Relaxed crystal structures

Sc2GeS (R-3m), relaxed in r2SCAN+rVV10:
{"group": "R-3m", "cell": {"a": 3.766, "c": 18.83}, "sites": [["Sc", "6c", 0, 0, 0.2499], ["Ge", "3a", 0, 0, 0], ["S", "3b", 0, 0, 0.5]]}

Sc2SnS (R-3m), relaxed in r2SCAN+rVV10:
{"group": "R-3m", "cell": {"a": 3.601, "c": 21.973}, "sites": [["Sc", "6c", 0, 0, 0.2337], ["Sn", "3a", 0, 0, 0], ["S", "3b", 0, 0, 0.5]]}

Sc2TeS (R-3m), relaxed in r2SCAN+rVV10:
{"group": "R-3m", "cell": {"a": 3.863, "c": 19.545}, "sites": [["Sc", "6c", 0, 0, 0.2326], ["Te", "3a", 0, 0, 0], ["S", "3b", 0, 0, 0.5]]}

BiScS2 (P21/m), relaxed in r2SCAN+rVV10:
{"group": "P2_1/m", "cell": {"a": 6.362, "b": 3.683, "c": 8.674, "beta": 104.69}, "sites": [["Bi", "2e", 0.7242, 0.25, 0.5021], ["Sc", "2e", 0.2489, 0.25, -0.0051], ["S", "2e", 0.6383, 0.25, 0.172], ["S", "2e", 0.8537, 0.25, 0.8325]]}

BiScS2 (P21/m), relaxed in r2SCANh:
{"group": "P2_1/m", "cell": {"a": 6.43, "b": 3.685, "c": 8.674, "beta": 104.69}, "sites": [["Bi", "2e", 0.7214, 0.25, 0.502], ["Sc", "2e", 0.2487, 0.25, -0.0053], ["S", "2e", 0.6359, 0.25, 0.1711], ["S", "2e", 0.8552, 0.25, 0.8335]]}

ZnSc2S4 (Fd-3m), relaxed in r2SCAN+rVV10:
{"group": "Fd-3m", "origin": 2, "cell": {"a": 10.456}, "sites": [["Zn", "8a", 0.125, 0.125, 0.125], ["Sc", "16d", 0.5, 0.5, 0.5], ["S", "32e", 0.2543, 0.2543, 0.2543]]}

ScInS3 (C2/m), relaxed in r2SCAN+rVV10:
{"group": "C2/m", "cell": {"a": 16.619, "b": 3.688, "c": 7.341, "beta": 105.68}, "sites": [["In", "4i", 0.1875, 0, 0.6401], ["Sc", "4i", 0.4961, 0, 0.2409], ["S", "2a", 0, 0, 0], ["S", "4i", 0.3407, 0, 0.6296], ["S", "4i", 0.3389, 0, 0.1479], ["S", "2c", 0, 0, 0.5]]}
